Relaxed structures from a DFT study of Ni on Si's site at the Frank partial of interstitial type in Si (Fd-3m)

They can include metastable forms and reference structures, such as a clean host or a free molecule. Learned potentials proposed many of the starting structures, and made any amorphous part.

The defect in the dipole's cell (NiSi623, charge -2), relaxed in r2SCAN:
624
Lattice="20.0514 -20.3168 -0.0005 20.2121 20.3168 -0.0013 0 0 15.3992" pbc="T T T"
Si 25.344 -12.414 0.013
Si 25.366 -10.074 0.041
Si 18.646 -9.758 0.02
Si 14.115 -9.143 0.012
Si 20.899 -9.012 0.032
Si 14.147 -6.752 0.046
Si 29.928 -6.66 0.043
Si 29.967 -4.305 0.02
Si 25.585 6.79 0.038
Si 18.808 9.018 0.033
Si 25.598 9.184 0.004
Si 21.057 9.771 0.015
Si 14.324 10.048 0.047
Si 14.328 12.394 0.016
Si 27.651 -9.559 0.077
Si 27.656 -7.185 0.074
Si 20.942 -6.658 0.062
Si 23.226 -5.975 0.07
Si 16.384 -5.886 0.063
Si 23.299 -3.595 0.096
Si 16.412 -3.507 0.109
Si 25.601 -2.909 0.094
Si 11.815 -2.802 0.12
Si 18.696 -2.733 0.11
Si 25.735 -0.488 0.14
Si 21.082 2.747 0.109
Si 27.932 2.88 0.097
Si 23.362 3.523 0.097
Si 16.473 3.599 0.124
Si 23.356 5.907 0.055
Si 16.51 5.975 0.087
Si 9.778 6.544 0.118
Si 18.79 6.666 0.067
Si 12.046 7.122 0.102
Si 12.043 9.501 0.077
Si 18.769 -0.363 0.175
Si 21.061 0.374 0.167
Si 28.019 0.395 0.216
Si 14.183 2.889 0.155
Si 9.756 4.15 0.169
Si 14.197 0.473 0.271
Si 11.929 -0.294 0.427
Si 8.278 -1.334 1.478
Si 31.21 1.348 1.505
Si 5.988 -1.135 1.608
Si 29.515 -0.942 1.597
Si 5.928 1.125 1.663
Si 33.502 1.146 1.747
Si 22.038 18.351 1.749
Si 19.682 -19.148 1.775
Si 6.389 -4.758 1.847
Si 8.511 -3.626 1.847
Si 35.666 -1.926 1.804
Si 33.514 -1.117 1.765
Si 3.813 1.949 1.754
Si 37.74 1.976 1.764
Si 22.116 16.01 1.845
Si 19.882 19.157 1.777
Si 24.101 -16.07 1.878
Si 17.526 -15.996 1.862
Si 19.726 -15.208 1.872
Si 26.434 -13.266 1.938
Si 13.069 -13.181 1.89
Si 19.738 -12.875 1.907
Si 15.252 -12.211 1.905
Si 21.976 -12.151 1.921
Si 15.273 -9.853 1.934
Si 10.811 -9.545 1.903
Si 17.505 -9.005 1.948
Si 10.87 -7.173 1.895
Si 33.307 -4.736 1.9
Si 35.595 -4.241 1.882
Si 29.004 -3.286 1.94
Si 31.177 3.664 1.875
Si 6.349 4.727 1.9
Si 33.279 4.811 1.87
Si 28.846 7.244 1.902
Si 22.211 9.032 1.941
Si 28.897 9.615 1.901
Si 24.438 9.895 1.925
Si 17.702 12.153 1.919
Si 24.441 12.253 1.891
Si 19.936 12.884 1.901
Si 26.625 13.234 1.872
Si 13.243 13.253 1.942
Si 19.921 15.217 1.864
Si 28.74 -10.465 2.009
Si 22.011 -9.815 1.953
Si 24.289 -9.194 1.967
Si 30.999 -7.525 1.995
Si 24.331 -6.829 1.99
Si 17.54 -6.642 1.982
Si 26.615 -6.223 2.001
Si 12.99 -6.01 1.974
Si 19.808 -5.873 1.991
Si 26.696 -3.818 2.004
Si 12.989 -3.58 2.034
Si 19.864 -3.507 2.025
Si 22.165 -2.783 2.026
Si 15.253 -2.727 2.041
Si 24.544 2.743 2.02
Si 17.627 2.797 2.05
Si 19.918 3.526 2.027
Si 26.783 3.63 2.031
Si 19.939 5.891 1.993
Si 26.744 6.061 1.972
Si 13.116 6.193 2.031
Si 22.201 6.667 1.975
Si 15.397 6.819 2.008
Si 8.691 7.476 2.028
Si 15.414 9.183 1.974
Si 17.69 9.816 1.954
Si 10.957 10.417 2.004
Si 22.276 -0.409 2.07
Si 24.605 0.338 2.076
Si 17.614 0.422 2.103
Si 10.795 3.145 2.13
Si 13.079 3.788 2.071
Si 15.339 -0.335 2.166
Si 10.874 0.711 2.431
Si 8.81 -0.066 3.342
Si 30.586 0.186 3.485
Si 5.001 -1.923 3.556
Si 7.126 1.592 3.586
Si 34.596 1.949 3.619
Si 20.711 -18.347 3.702
Si 32.341 -1.531 3.731
Si 2.84 -1.16 3.663
Si 36.759 -1.141 3.692
Si 2.802 1.153 3.678
Si 36.749 1.175 3.691
Si 18.856 18.358 3.701
Si 20.806 -16.005 3.791
Si 23.027 -15.272 3.806
Si 16.441 -15.219 3.794
Si 23.067 -12.958 3.842
Si 16.417 -12.894 3.826
Si 18.634 -12.092 3.836
Si 11.958 -10.198 3.832
Si 7.586 -7.686 3.805
Si 9.719 -6.522 3.81
Si 5.179 -4.21 3.763
Si 9.739 -4.136 3.795
Si 32.249 -3.857 3.83
Si 7.436 3.873 3.822
Si 30.003 4.244 3.82
Si 34.482 4.247 3.785
Si 29.995 6.613 3.827
Si 32.124 7.761 3.819
Si 27.749 10.269 3.826
Si 21.054 12.114 3.828
Si 23.268 12.925 3.812
Si 16.608 12.958 3.841
Si 23.221 15.247 3.774
Si 16.625 15.274 3.804
Si 18.84 16.013 3.785
Si 25.349 -12.405 3.863
Si 25.373 -10.063 3.892
Si 18.654 -9.748 3.87
Si 27.659 -9.54 3.928
Si 14.119 -9.139 3.863
Si 20.907 -9.003 3.881
Si 27.663 -7.159 3.932
Si 14.149 -6.749 3.895
Si 20.953 -6.648 3.911
Si 29.923 -6.579 3.933
Si 23.24 -5.961 3.918
Si 16.388 -5.884 3.911
Si 29.948 -4.183 3.943
Si 23.326 -3.578 3.94
Si 25.639 -2.883 3.941
Si 21.085 2.747 3.949
Si 23.364 3.522 3.933
Si 23.357 5.907 3.9
Si 16.51 5.975 3.934
Si 18.791 6.666 3.914
Si 25.58 6.801 3.889
Si 18.809 9.018 3.881
Si 25.595 9.192 3.855
Si 12.042 9.504 3.928
Si 21.058 9.771 3.863
Si 14.324 10.046 3.898
Si 14.331 12.39 3.864
Si 16.416 -3.505 3.955
Si 11.815 -2.802 3.969
Si 18.702 -2.731 3.952
Si 25.854 -0.458 3.988
Si 18.785 -0.362 4.006
Si 21.084 0.374 3.981
Si 14.183 2.889 4.003
Si 27.971 2.921 3.992
Si 16.473 3.599 3.971
Si 9.754 4.15 4.02
Si 9.777 6.544 3.969
Si 12.044 7.124 3.952
Si 14.196 0.472 4.118
Si 11.928 -0.295 4.275
Si 28.21 0.455 4.271
Si 8.269 -1.334 5.33
Si 31.395 1.425 5.444
Si 5.978 -1.135 5.462
Si 5.916 1.125 5.517
Si 33.665 1.166 5.545
Si 19.701 -19.146 5.63
Si 35.777 -1.939 5.627
Si 33.663 -1.099 5.595
Si 3.798 1.947 5.611
Si 37.767 1.982 5.623
Si 22.036 18.352 5.598
Si 19.881 19.158 5.624
Si 24.098 -16.071 5.729
Si 17.535 -15.991 5.713
Si 19.733 -15.205 5.723
Si 13.077 -13.171 5.744
Si 10.871 -7.173 5.746
Si 6.387 -4.756 5.699
Si 35.613 -4.245 5.73
Si 8.509 -3.625 5.698
Si 31.198 3.719 5.744
Si 6.347 4.728 5.75
Si 33.311 4.825 5.729
Si 24.439 12.256 5.742
Si 19.938 12.884 5.75
Si 26.624 13.235 5.725
Si 19.924 15.218 5.713
Si 22.118 16.011 5.694
Si 26.434 -13.264 5.788
Si 19.742 -12.872 5.757
Si 15.26 -12.208 5.757
Si 21.98 -12.149 5.771
Si 15.275 -9.85 5.785
Si 22.013 -9.812 5.804
Si 10.811 -9.545 5.756
Si 24.29 -9.189 5.818
Si 17.507 -9.004 5.798
Si 31.002 -7.512 5.848
Si 24.326 -6.823 5.844
Si 17.539 -6.641 5.831
Si 12.99 -6.01 5.824
Si 19.807 -5.872 5.838
Si 33.322 -4.735 5.751
Si 19.938 5.89 5.839
Si 26.732 6.079 5.826
Si 22.199 6.666 5.821
Si 28.84 7.252 5.758
Si 22.21 9.032 5.79
Si 15.416 9.181 5.824
Si 28.895 9.621 5.755
Si 17.691 9.815 5.803
Si 24.435 9.898 5.776
Si 17.704 12.153 5.768
Si 13.25 13.254 5.788
Si 28.742 -10.459 5.858
Si 26.608 -6.212 5.86
Si 26.665 -3.802 5.883
Si 12.99 -3.58 5.883
Si 19.862 -3.507 5.868
Si 28.934 -3.146 5.916
Si 22.163 -2.783 5.866
Si 15.255 -2.727 5.887
Si 22.261 -0.407 5.893
Si 24.579 0.344 5.891
Si 17.62 0.422 5.939
Si 24.525 2.747 5.863
Si 17.627 2.797 5.894
Si 19.918 3.524 5.87
Si 26.754 3.652 5.885
Si 13.08 3.787 5.919
Si 13.117 6.192 5.879
Si 15.398 6.817 5.857
Si 8.691 7.479 5.878
Si 10.958 10.425 5.853
Si 15.343 -0.336 6.008
Si 10.795 3.144 5.979
Si 28.873 -0.695 6.297
Si 10.876 0.709 6.279
Si 8.81 -0.065 7.19
Si 30.871 0.098 7.274
Si 4.989 -1.92 7.411
Si 7.126 1.592 7.433
Si 32.522 -1.573 7.543
Si 2.824 -1.161 7.523
Si 2.788 1.153 7.542
Si 36.772 1.175 7.55
Si 34.627 1.957 7.493
Si 20.694 -18.35 7.576
Si 20.803 -16.007 7.646
Si 16.453 -15.219 7.649
Si 5.177 -4.208 7.614
Si 9.74 -4.136 7.645
Si 36.78 -1.14 7.558
Si 34.496 4.251 7.648
Si 23.218 15.25 7.626
Si 18.846 16.013 7.637
Si 18.871 18.358 7.562
Si 23.025 -15.274 7.658
Si 23.065 -12.959 7.694
Si 16.42 -12.895 7.679
Si 25.348 -12.405 7.713
Si 18.634 -12.095 7.688
Si 11.956 -10.206 7.683
Si 25.372 -10.062 7.742
Si 18.649 -9.753 7.72
Si 14.116 -9.143 7.713
Si 20.9 -9.011 7.731
Si 7.586 -7.686 7.657
Si 14.147 -6.752 7.745
Si 9.719 -6.522 7.661
Si 32.252 -3.873 7.675
Si 7.435 3.874 7.671
Si 29.956 4.212 7.671
Si 23.349 5.908 7.749
Si 29.982 6.595 7.676
Si 25.571 6.806 7.744
Si 32.115 7.749 7.671
Si 18.809 9.018 7.731
Si 25.59 9.195 7.708
Si 21.057 9.771 7.713
Si 14.327 10.046 7.746
Si 27.747 10.269 7.68
Si 21.053 12.114 7.679
Si 14.335 12.391 7.713
Si 23.266 12.928 7.664
Si 16.612 12.956 7.692
Si 16.632 15.272 7.657
Si 27.659 -9.539 7.778
Si 27.663 -7.157 7.783
Si 20.937 -6.659 7.762
Si 29.925 -6.574 7.783
Si 23.217 -5.975 7.772
Si 16.385 -5.886 7.76
Si 29.944 -4.175 7.812
Si 23.276 -3.598 7.799
Si 16.414 -3.507 7.803
Si 25.561 -2.892 7.813
Si 11.816 -2.802 7.819
Si 18.698 -2.733 7.798
Si 18.775 -0.363 7.848
Si 21.067 0.373 7.819
Si 21.073 2.746 7.797
Si 27.907 2.846 7.815
Si 23.348 3.522 7.782
Si 16.475 3.597 7.819
Si 16.512 5.973 7.784
Si 9.778 6.544 7.817
Si 18.791 6.664 7.763
Si 12.046 7.123 7.799
Si 12.044 9.502 7.773
Si 25.563 -0.466 7.915
Si 14.185 2.887 7.851
Si 9.754 4.149 7.869
Si 14.202 0.471 7.964
Si 11.933 -0.295 8.123
Si 27.802 0.316 8.104
Si 8.27 -1.334 9.177
Si 31.36 1.373 9.246
Si 5.979 -1.135 9.31
Si 5.922 1.125 9.367
Si 33.639 1.164 9.396
Si 19.666 -19.147 9.506
Si 6.387 -4.754 9.548
Si 8.51 -3.625 9.546
Si 35.797 -1.939 9.501
Si 33.692 -1.098 9.484
Si 3.805 1.947 9.462
Si 37.719 1.972 9.518
Si 22.116 16.012 9.548
Si 22.021 18.354 9.464
Si 19.86 19.157 9.502
Si 24.098 -16.071 9.579
Si 17.527 -15.998 9.574
Si 19.727 -15.211 9.578
Si 26.434 -13.266 9.637
Si 13.068 -13.19 9.594
Si 19.736 -12.878 9.61
Si 15.251 -12.219 9.607
Si 21.974 -12.154 9.622
Si 15.268 -9.86 9.635
Si 10.808 -9.55 9.606
Si 17.5 -9.012 9.648
Si 10.871 -7.177 9.595
Si 33.324 -4.74 9.6
Si 35.614 -4.246 9.581
Si 31.177 3.675 9.565
Si 6.348 4.728 9.599
Si 33.293 4.8 9.579
Si 28.835 7.235 9.61
Si 22.208 9.031 9.641
Si 28.894 9.608 9.604
Si 24.432 9.901 9.628
Si 17.703 12.153 9.621
Si 24.437 12.259 9.593
Si 19.937 12.885 9.602
Si 13.253 13.249 9.638
Si 26.623 13.238 9.574
Si 19.923 15.219 9.568
Si 28.742 -10.464 9.706
Si 22.006 -9.818 9.654
Si 24.284 -9.196 9.668
Si 31.007 -7.526 9.689
Si 24.315 -6.833 9.693
Si 17.529 -6.65 9.682
Si 26.596 -6.221 9.708
Si 12.99 -6.011 9.674
Si 19.793 -5.882 9.691
Si 26.641 -3.812 9.727
Si 12.991 -3.58 9.733
Si 19.838 -3.518 9.724
Si 22.125 -2.794 9.728
Si 15.255 -2.728 9.737
Si 24.486 2.744 9.721
Si 17.625 2.796 9.746
Si 19.914 3.523 9.723
Si 26.732 3.62 9.724
Si 19.936 5.889 9.691
Si 26.726 6.055 9.668
Si 13.119 6.187 9.726
Si 22.197 6.665 9.673
Si 15.399 6.816 9.706
Si 8.691 7.476 9.726
Si 15.417 9.18 9.673
Si 17.692 9.815 9.654
Si 10.96 10.415 9.697
Si 28.914 -3.166 9.764
Si 22.152 -0.416 9.777
Si 24.407 0.344 9.804
Si 17.622 0.421 9.791
Si 10.797 3.143 9.828
Si 13.082 3.784 9.767
Si 15.345 -0.336 9.859
Si 28.84 -0.72 10.045
Si 10.88 0.708 10.127
Si 8.816 -0.067 11.037
Si 30.8 0.126 11.115
Si 4.994 -1.922 11.26
Si 7.133 1.591 11.281
Si 20.702 -18.351 11.425
Si 32.456 -1.567 11.389
Si 2.831 -1.161 11.374
Si 2.795 1.152 11.389
Si 36.666 1.17 11.437
Si 34.481 1.914 11.418
Si 18.832 18.362 11.442
Si 20.804 -16.009 11.498
Si 23.025 -15.275 11.508
Si 16.426 -15.237 11.502
Si 23.063 -12.962 11.543
Si 16.404 -12.91 11.531
Si 18.621 -12.106 11.538
Si 11.954 -10.214 11.531
Si 7.586 -7.687 11.503
Si 9.719 -6.521 11.508
Si 5.177 -4.209 11.465
Si 9.742 -4.136 11.493
Si 32.242 -3.875 11.514
Si 36.727 -1.145 11.462
Si 7.437 3.873 11.52
Si 29.959 4.17 11.514
Si 34.464 4.221 11.509
Si 29.988 6.563 11.519
Si 32.109 7.739 11.519
Si 27.746 10.269 11.525
Si 21.053 12.113 11.53
Si 23.266 12.927 11.515
Si 16.61 12.957 11.544
Si 23.219 15.249 11.478
Si 16.628 15.274 11.511
Si 18.84 16.015 11.49
Si 25.346 -12.411 11.563
Si 25.368 -10.069 11.591
Si 18.641 -9.763 11.57
Si 27.655 -9.55 11.626
Si 14.112 -9.147 11.563
Si 20.892 -9.019 11.582
Si 27.658 -7.172 11.626
Si 14.145 -6.755 11.596
Si 20.929 -6.667 11.612
Si 29.925 -6.609 11.619
Si 23.208 -5.987 11.622
Si 16.381 -5.889 11.612
Si 29.94 -4.223 11.635
Si 23.261 -3.611 11.649
Si 27.899 2.82 11.644
Si 23.339 3.526 11.645
Si 23.347 5.909 11.604
Si 16.511 5.973 11.635
Si 18.791 6.664 11.615
Si 25.572 6.799 11.587
Si 12.048 7.115 11.645
Si 18.808 9.017 11.582
Si 25.592 9.19 11.552
Si 12.047 9.49 11.616
Si 21.057 9.77 11.564
Si 14.327 10.044 11.596
Si 14.334 12.39 11.567
Si 16.408 -3.51 11.657
Si 25.544 -2.912 11.66
Si 11.818 -2.802 11.668
Si 18.689 -2.736 11.657
Si 25.523 -0.49 11.743
Si 18.75 -0.365 11.72
Si 21.029 0.374 11.71
Si 21.065 2.747 11.656
Si 14.185 2.888 11.703
Si 16.476 3.597 11.672
Si 9.756 4.148 11.718
Si 9.778 6.542 11.666
Si 14.204 0.472 11.816
Si 27.762 0.282 11.854
Si 11.935 -0.294 11.973
Si 8.277 -1.335 13.026
Si 5.987 -1.135 13.157
Si 5.929 1.125 13.214
Si 19.666 -19.149 13.344
Si 33.396 1.126 13.314
Si 31.05 1.207 13.3
Si 3.814 1.947 13.307
Si 22.028 18.352 13.311
Si 24.1 -16.071 13.429
Si 17.523 -16.002 13.42
Si 19.723 -15.212 13.425
Si 13.051 -13.213 13.443
Si 10.871 -7.175 13.443
Si 6.389 -4.757 13.397
Si 35.6 -4.244 13.43
Si 8.511 -3.626 13.395
Si 35.66 -1.928 13.383
Si 33.503 -1.132 13.418
Si 37.718 1.969 13.351
Si 31.134 3.578 13.421
Si 6.348 4.726 13.449
Si 33.247 4.769 13.428
Si 28.842 7.235 13.446
Si 28.896 9.608 13.445
Si 24.44 12.253 13.442
Si 26.625 13.234 13.423
Si 19.92 15.218 13.418
Si 22.115 16.011 13.398
Si 19.87 19.156 13.351
Si 26.433 -13.269 13.486
Si 19.733 -12.88 13.458
Si 15.236 -12.23 13.456
Si 21.971 -12.157 13.471
Si 15.264 -9.867 13.485
Si 22.004 -9.822 13.503
Si 10.808 -9.548 13.451
Si 24.281 -9.203 13.518
Si 17.496 -9.016 13.499
Si 31.01 -7.562 13.522
Si 24.315 -6.841 13.54
Si 17.529 -6.652 13.533
Si 12.989 -6.011 13.523
Si 19.795 -5.882 13.543
Si 33.314 -4.734 13.45
Si 19.937 5.89 13.545
Si 26.734 6.056 13.508
Si 22.199 6.666 13.528
Si 22.209 9.031 13.493
Si 15.415 9.182 13.525
Si 17.69 9.815 13.505
Si 24.436 9.894 13.476
Si 10.963 10.392 13.538
Si 17.701 12.153 13.472
Si 19.936 12.885 13.452
Si 13.245 13.252 13.486
Si 28.74 -10.47 13.554
Si 26.596 -6.24 13.553
Si 26.652 -3.837 13.559
Si 12.989 -3.58 13.584
Si 19.844 -3.517 13.577
Si 28.927 -3.204 13.556
Si 22.136 -2.793 13.583
Si 15.253 -2.727 13.591
Si 22.186 -0.415 13.641
Si 24.505 2.74 13.57
Si 17.625 2.797 13.602
Si 19.915 3.525 13.582
Si 26.749 3.624 13.562
Si 13.081 3.787 13.619
Si 13.117 6.192 13.579
Si 15.398 6.817 13.557
Si 8.69 7.472 13.575
Si 28.966 -0.75 13.669
Si 15.338 -0.335 13.718
Si 24.463 0.338 13.668
Si 17.612 0.422 13.658
Si 10.797 3.144 13.678
Si 10.881 0.71 13.977
Si 8.817 -0.067 14.887
Si 5.004 -1.923 15.106
Si 7.135 1.592 15.131
Si 2.844 -1.161 15.217
Ni 30.423 0.008 15.157
Si 2.803 1.152 15.231
Si 34.483 1.913 15.215
Si 20.711 -18.349 15.258
Si 20.804 -16.007 15.344
Si 16.422 -15.234 15.344
Si 5.179 -4.21 15.313
Si 9.74 -4.137 15.344
Si 32.146 -1.517 15.308
Si 36.719 -1.148 15.285
Si 36.667 1.168 15.256
Si 34.461 4.22 15.34
Si 23.22 15.247 15.325
Si 18.834 16.013 15.339
Si 18.827 18.359 15.275
Si 23.025 -15.275 15.356
Si 23.062 -12.963 15.392
Si 16.406 -12.907 15.376
Si 18.623 -12.102 15.386
Si 11.955 -10.205 15.378
Si 7.587 -7.691 15.352
Si 9.719 -6.523 15.358
Si 32.251 -3.855 15.371
Si 7.438 3.874 15.37
Si 29.978 4.219 15.363
Si 29.989 6.593 15.367
Si 32.112 7.753 15.367
Si 27.751 10.264 15.372
Si 21.054 12.113 15.379
Si 23.268 12.925 15.363
Si 16.605 12.96 15.394
Si 16.619 15.276 15.359
